Relaxed structures: Fm-3m Ag(110) on P21212 As2SO6(001)

9 cells of Ag(110) on 2 of As2SO6(001), with [3-3-2] along [100]; the film is strained by +4.1% and −4.1% in the plane and +0.5% along its normal. The learned potential PET-MAD placed the film on the substrate, for up to three pairs of terminations. DFT then relaxed up to 6 Å on each side of the interface, with the rest of the substrate held and the rest of the film rigid, and the same atoms of each slab alone.

The interface (Ag72As32O96S16), relaxed in r2SCAN+rVV10:
216
Lattice="-9.2276 0 0 -4.6138 -11.4766 0 0 0 43.2" pbc="T T F"
O -10.996 -6.836 6.868
O -6.382 -6.836 6.868
O -7.535 -4.676 6.861
O -2.921 -4.676 6.861
S -6.936 -5.74 7.618
S -2.322 -5.74 7.618
As -10.497 -9.188 7.655
As -5.883 -9.188 7.655
As -7.961 -2.256 7.654
As -3.347 -2.256 7.654
O -8.83 -8.685 7.92
O -4.216 -8.685 7.92
O -9.632 -2.738 7.916
O -5.018 -2.738 7.916
O -10.283 -10.934 8.476
O -5.669 -10.934 8.476
O -10.431 -5.21 8.529
O -5.817 -5.21 8.529
O -8.142 -0.54 8.506
O -3.528 -0.54 8.506
O -7.984 -6.241 8.625
O -3.37 -6.241 8.625
O -7.313 -2.995 9.143
O -2.699 -2.995 9.143
O -11.141 -8.491 9.166
O -6.527 -8.491 9.166
S -9.226 -11.467 9.435
S -4.612 -11.467 9.435
As -8.187 -7.932 9.431
As -3.574 -7.932 9.431
As -10.26 -3.545 9.406
As -5.647 -3.545 9.406
O -13.269 -10.396 10.226
O -8.656 -10.396 10.226
O -5.211 -1.046 10.221
O -0.597 -1.046 10.221
O -10.954 -6.808 11.534
O -6.341 -6.808 11.534
O -7.501 -4.672 11.53
O -2.887 -4.672 11.53
S -6.921 -5.738 12.311
S -2.307 -5.738 12.311
As -10.458 -9.267 12.378
As -5.844 -9.267 12.378
As -7.997 -2.21 12.378
As -3.384 -2.21 12.378
O -8.793 -8.73 12.657
O -4.18 -8.73 12.657
O -9.662 -2.746 12.657
O -5.048 -2.746 12.657
O -7.996 -6.265 13.249
O -3.383 -6.265 13.249
O -10.459 -5.212 13.249
O -5.845 -5.212 13.249
O -10.303 -10.95 13.277
O -5.689 -10.95 13.277
O -8.152 -0.527 13.277
O -3.538 -0.527 13.277
O -11.1 -8.485 13.87
O -6.486 -8.485 13.87
O -7.355 -2.992 13.87
O -2.741 -2.992 13.87
As -8.151 -7.948 14.149
As -3.537 -7.948 14.149
As -10.304 -3.529 14.149
As -5.69 -3.529 14.149
S -4.614 0 14.215
S 0 0 14.215
O -13.264 -10.409 14.995
O -8.65 -10.409 14.995
O -5.191 -1.068 14.995
O -0.577 -1.068 14.995
O -10.957 -6.806 16.197
O -6.343 -6.806 16.197
O -7.498 -4.671 16.197
O -2.884 -4.671 16.197
As -10.458 -9.267 17.043
As -5.844 -9.267 17.043
S -6.921 -5.738 16.976
S -2.307 -5.738 16.976
As -7.997 -2.21 17.043
As -3.384 -2.21 17.043
O -8.793 -8.73 17.321
O -4.18 -8.73 17.321
O -9.662 -2.746 17.321
O -5.048 -2.746 17.321
O -10.303 -10.95 17.942
O -5.689 -10.95 17.942
O -7.996 -6.265 17.914
O -3.383 -6.265 17.914
O -10.459 -5.212 17.914
O -5.845 -5.212 17.914
O -8.152 -0.527 17.942
O -3.538 -0.527 17.942
O -11.1 -8.485 18.535
O -6.486 -8.485 18.535
O -7.355 -2.992 18.535
O -2.741 -2.992 18.535
As -8.151 -7.948 18.813
As -3.537 -7.948 18.813
As -10.304 -3.529 18.813
As -5.69 -3.529 18.813
S -4.614 0 18.88
S 0 0 18.88
O -13.261 -10.404 19.659
O -8.653 -10.4 19.658
O -5.196 -1.074 19.657
O -0.575 -1.074 19.659
O -10.904 -6.797 21.027
O -6.394 -6.805 20.976
O -7.549 -4.676 21.037
O -2.83 -4.672 20.97
As -5.855 -9.164 21.69
As -3.353 -2.313 21.688
As -10.477 -9.187 21.767
S -11.496 -5.723 21.796
S -6.95 -5.749 21.802
As -7.962 -2.285 21.766
O -8.817 -8.682 22.046
O -4.204 -8.627 21.985
O -9.624 -2.788 22.048
O -5.008 -2.844 21.983
O -5.657 -10.932 22.398
O -3.548 -0.545 22.398
O -10.286 -10.907 22.593
O -8.148 -0.565 22.596
O -3.366 -6.229 22.716
O -5.838 -5.24 22.704
O -7.995 -6.28 22.776
O -10.444 -5.191 22.763
O -11.142 -8.492 23.305
O -6.477 -8.52 23.268
O -7.3 -2.987 23.303
O -2.734 -2.952 23.268
S -4.665 -11.458 23.418
S -4.544 -0.021 23.416
As -5.627 -3.517 23.549
As -8.131 -8.017 23.595
As -3.585 -7.957 23.553
As -10.309 -3.459 23.595
O -8.5 -10.495 24.221
O -13.333 -10.354 24.184
O -5.105 -1.124 24.185
O -0.712 -0.985 24.22
Ag -11.001 -8.901 26.45
Ag -8.434 -7.619 26.396
Ag -5.896 -6.363 26.387
Ag -3.339 -5.112 26.386
Ag -10.028 -3.854 26.396
Ag -6.925 -11.474 26.458
Ag -4.349 -10.18 26.544
Ag -7.461 -2.57 26.451
Ag -4.888 -1.292 26.545
Ag -10.511 -6.371 27.737
Ag -7.951 -5.102 27.737
Ag -11.539 -11.474 27.843
Ag -8.972 -10.181 27.809
Ag -6.424 -8.901 27.786
Ag -3.852 -7.623 27.759
Ag -5.383 -3.851 27.758
Ag -2.812 -2.572 27.785
Ag -9.493 -1.291 27.809
Ag -6.925 -11.475 29.273
Ag -4.374 -10.191 29.299
Ag -11.037 -8.914 29.276
Ag -8.474 -7.635 29.262
Ag -5.902 -6.368 29.267
Ag -3.333 -5.105 29.267
Ag -9.99 -3.838 29.262
Ag -7.427 -2.559 29.276
Ag -4.862 -1.282 29.299
Ag -11.538 -11.475 30.727
Ag -8.977 -10.194 30.713
Ag -6.421 -8.913 30.71
Ag -3.852 -7.642 30.7
Ag -10.516 -6.371 30.696
Ag -7.947 -5.102 30.696
Ag -5.383 -3.831 30.7
Ag -2.814 -2.56 30.71
Ag -9.486 -1.278 30.713
Ag -6.923 -11.473 32.161
Ag -4.36 -10.198 32.161
Ag -11.025 -8.923 32.161
Ag -8.461 -7.648 32.161
Ag -5.898 -6.373 32.161
Ag -3.335 -5.098 32.161
Ag -9.999 -3.822 32.161
Ag -7.436 -2.547 32.161
Ag -4.873 -1.272 32.161
Ag -11.531 -11.466 33.593
Ag -8.968 -10.191 33.593
Ag -6.405 -8.915 33.593
Ag -3.842 -7.64 33.593
Ag -10.506 -6.365 33.593
Ag -7.943 -5.09 33.593
Ag -5.38 -3.815 33.593
Ag -2.816 -2.539 33.593
Ag -9.481 -1.264 33.593
Ag -6.922 -11.469 35.093
Ag -4.359 -10.193 35.093
Ag -11.023 -8.918 35.093
Ag -8.46 -7.643 35.093
Ag -5.896 -6.368 35.093
Ag -3.333 -5.093 35.093
Ag -9.998 -3.817 35.093
Ag -7.434 -2.542 35.093
Ag -4.871 -1.267 35.093
Ag -11.537 -11.468 36.429
Ag -8.973 -10.193 36.429
Ag -6.41 -8.918 36.429
Ag -3.847 -7.642 36.429
Ag -10.511 -6.367 36.429
Ag -7.948 -5.092 36.429
Ag -5.385 -3.817 36.429
Ag -2.822 -2.542 36.429
Ag -9.486 -1.266 36.429

The strained slab of Fm-3m Ag(110) alone (Ag72), relaxed in r2SCAN+rVV10:
72
Lattice="-9.2276 0 0 -4.6138 -11.4766 0 0 0 23.04" pbc="T T F"
Ag -6.932 -11.474 6.525
Ag -4.369 -10.199 6.525
Ag -11.033 -8.924 6.525
Ag -8.47 -7.649 6.525
Ag -5.906 -6.373 6.525
Ag -3.343 -5.098 6.525
Ag -10.008 -3.823 6.525
Ag -7.444 -2.548 6.525
Ag -4.881 -1.273 6.525
Ag -8.982 -10.2 7.863
Ag -6.418 -8.925 7.863
Ag -3.855 -7.65 7.863
Ag -10.52 -6.375 7.863
Ag -7.956 -5.1 7.863
Ag -5.393 -3.825 7.863
Ag -2.83 -2.549 7.863
Ag -9.494 -1.274 7.863
Ag -6.931 0.001 7.863
Ag -4.367 -10.202 9.361
Ag -11.031 -8.927 9.361
Ag -8.468 -7.652 9.361
Ag -5.905 -6.377 9.361
Ag -3.342 -5.101 9.361
Ag -10.006 -3.826 9.361
Ag -7.443 -2.551 9.361
Ag -4.88 -1.276 9.361
Ag -2.317 -0.001 9.361
Ag -8.982 -10.204 10.793
Ag -6.419 -8.929 10.793
Ag -3.856 -7.654 10.793
Ag -10.52 -6.378 10.793
Ag -7.957 -5.103 10.793
Ag -5.393 -3.828 10.793
Ag -2.83 -2.553 10.793
Ag -9.495 -1.278 10.793
Ag -6.931 -0.003 10.793
Ag -4.369 -10.205 12.246
Ag -11.034 -8.93 12.246
Ag -8.47 -7.655 12.246
Ag -5.907 -6.38 12.246
Ag -3.344 -5.104 12.246
Ag -10.008 -3.829 12.246
Ag -7.445 -2.554 12.246
Ag -4.882 -1.279 12.246
Ag -2.319 -0.004 12.246
Ag -11.54 -11.473 13.678
Ag -8.977 -10.197 13.678
Ag -6.414 -8.922 13.678
Ag -3.85 -7.647 13.678
Ag -10.515 -6.372 13.678
Ag -7.952 -5.097 13.678
Ag -5.388 -3.822 13.678
Ag -2.825 -2.546 13.678
Ag -9.489 -1.271 13.678
Ag -6.931 -11.476 15.178
Ag -4.367 -10.2 15.178
Ag -11.032 -8.925 15.178
Ag -8.469 -7.65 15.178
Ag -5.905 -6.375 15.178
Ag -3.342 -5.099 15.178
Ag -10.007 -3.824 15.178
Ag -7.443 -2.549 15.178
Ag -4.88 -1.274 15.178
Ag -11.546 -11.475 16.515
Ag -8.982 -10.2 16.515
Ag -6.419 -8.924 16.515
Ag -3.856 -7.649 16.515
Ag -10.52 -6.374 16.515
Ag -7.957 -5.099 16.515
Ag -5.394 -3.824 16.515
Ag -2.831 -2.549 16.515
Ag -9.495 -1.273 16.515
